Relaxed structures from a DFT study of Ti substituting for Al at the Σ9 (221)[1-10] symmetric tilt grain boundary in CsCl-type NiAl

They can include metastable forms and reference structures, such as a clean host or a free molecule. Learned potentials proposed many of the starting structures, and made any amorphous part.

A slab (Al83Ni84Ti), relaxed in r2SCAN with the first 21 atoms held:
168
Lattice="6.075 6.075 0 -6.075 6.075 0 0 0 39.63" pbc="T T F"
Ni -2.024 4.349 16.581
Ni 2.026 4.349 16.581
Ni 0.001 10.424 16.581
Ni -4.049 5.957 16.733
Ni 0.001 5.957 16.733
Ni 4.051 5.957 16.733
Al -2.024 2.251 17.849
Al 2.026 2.251 17.849
Al 0.001 8.326 17.849
Al 0.001 0.313 17.891
Al -2.024 6.388 17.891
Al 2.026 6.388 17.891
Al -4.049 4.27 18.435
Al 0.001 4.27 18.435
Al 4.051 4.27 18.435
Ni 0.001 2.087 19.417
Ni -2.024 8.162 19.417
Ni 2.026 8.162 19.417
Ni -4.049 6.499 19.472
Ni 0.001 6.499 19.472
Ni 4.051 6.499 19.472
Al 0.004 0.661 6.47
Al -2.04 6.676 6.464
Al 2.049 6.675 6.465
Ni 0.005 8.022 6.946
Ni -4.053 8.02 7.01
Ni 4.062 8.02 7.011
Al 0.004 3.32 7.229
Al -2.042 9.377 7.224
Al 2.051 9.376 7.223
Ni 0.004 10.693 7.835
Ni -2.02 4.583 7.858
Ni 2.028 4.583 7.858
Al -4.05 5.939 8.204
Al 0.004 5.931 8.177
Al 4.057 5.939 8.205
Ni 0.004 1.24 8.826
Ni -2.032 7.288 8.816
Ni 2.04 7.29 8.817
Ti 0.003 8.665 9.196
Al -2.025 2.58 9.282
Al 2.03 2.58 9.282
Ni 0.003 3.94 9.693
Ni -2.022 10.03 9.689
Ni 2.028 10.031 9.689
Al -2.016 5.287 10.211
Al 2.021 5.287 10.211
Al 0.002 11.372 10.213
Ni 0.002 6.625 10.649
Ni -4.051 6.628 10.68
Ni 4.057 6.629 10.68
Al 0.002 1.911 11.177
Al -2.026 7.984 11.17
Al 2.03 7.984 11.171
Ni -2.019 3.268 11.649
Ni 2.022 3.266 11.649
Ni 0.001 9.329 11.629
Al -4.054 4.593 12.1
Al 0.002 4.594 12.104
Al 4.057 4.593 12.1
Ni -2.027 5.951 12.628
Ni 2.028 5.952 12.629
Ni 0.001 12.038 12.633
Al -4.048 7.313 13.048
Al 0.001 7.31 13.033
Al 4.05 7.313 13.048
Ni 0 2.548 13.57
Ni -2.024 8.614 13.571
Ni 2.025 8.614 13.571
Al -2.026 3.954 14.041
Al 2.028 3.954 14.041
Al 0.001 10.03 14.041
Ni -4.054 5.318 14.407
Ni 0 5.323 14.407
Ni 4.053 5.319 14.408
Al 0 0.495 15.15
Al -2.027 6.568 15.149
Al 2.028 6.569 15.149
Ni -4.053 8.034 15.361
Ni 0 8.03 15.352
Ni 4.052 8.034 15.36
Al 0.001 3.282 15.899
Al -2.024 9.354 15.899
Al 2.026 9.354 15.899
Al -2.024 5.569 20.411
Al 2.026 5.569 20.411
Al 0.001 11.644 20.411
Al -2.024 2.718 20.874
Al 2.025 2.719 20.874
Ni -4.051 4.187 20.866
Ni -0.001 4.188 20.867
Ni 4.049 4.187 20.866
Al 0 8.794 20.875
Ni -0.001 1.573 21.796
Ni -2.025 7.648 21.795
Ni 2.024 7.648 21.796
Al -4.05 6.245 22.136
Al 0 6.245 22.136
Al 4.05 6.245 22.136
Ni -2.025 4.795 22.661
Ni 2.025 4.795 22.661
Ni 0 10.87 22.661
Al 0 3.507 23.167
Al -2.025 9.582 23.167
Al 2.025 9.582 23.167
Ni -2.026 2.149 23.573
Ni 2.024 2.149 23.573
Ni -0.001 8.224 23.573
Al -0.001 0.787 24.09
Al -2.026 6.862 24.09
Al 2.025 6.862 24.09
Ni -4.051 5.528 24.538
Ni -0.001 5.528 24.538
Ni 4.049 5.528 24.538
Al -2.026 4.175 25.044
Al 2.024 4.175 25.044
Al -0.001 10.249 25.044
Ni -0.001 2.82 25.523
Ni -2.026 8.895 25.522
Ni 2.024 8.895 25.522
Al -4.051 7.556 25.977
Al -0.001 7.556 25.977
Al 4.049 7.556 25.977
Ni -0.001 0.123 26.499
Ni -2.026 6.198 26.499
Ni 2.024 6.198 26.499
Al -4.052 4.853 26.919
Al -0.002 4.853 26.919
Al 4.048 4.853 26.919
Ni -2.026 3.546 27.432
Ni 2.023 3.546 27.432
Ni -0.001 9.62 27.432
Al -0.002 2.119 27.89
Al -2.027 8.194 27.889
Al 2.023 8.194 27.89
Ni -4.052 6.825 28.304
Ni -0.002 6.825 28.304
Ni 4.048 6.825 28.304
Al -2.027 5.575 29.068
Al 2.023 5.575 29.068
Al -0.001 11.65 29.069
Ni -4.05 4.114 29.227
Ni 0 4.114 29.227
Ni 4.05 4.114 29.227
Al -2.026 2.795 29.747
Al 2.024 2.795 29.747
Al -0.001 8.87 29.747
Ni -0.001 1.707 30.373
Ni -2.026 7.782 30.373
Ni 2.024 7.782 30.373
Ni -4.05 6.183 30.623
Ni 0 6.183 30.623
Ni 4.05 6.183 30.623
Al -0.001 3.77 31.684
Al -2.026 9.845 31.684
Al 2.024 9.845 31.684
Al -2.025 5.975 31.944
Al 2.025 5.975 31.945
Al 0 12.049 31.945
Al -4.051 7.879 32.302
Al -0.001 7.879 32.302
Al 4.049 7.879 32.302
Ni -2.026 3.998 33.12
Ni 2.024 3.998 33.12
Ni -4.05 5.572 33.134
Ni 0 5.572 33.134
Ni 4.05 5.572 33.134
Ni -0.001 10.073 33.12
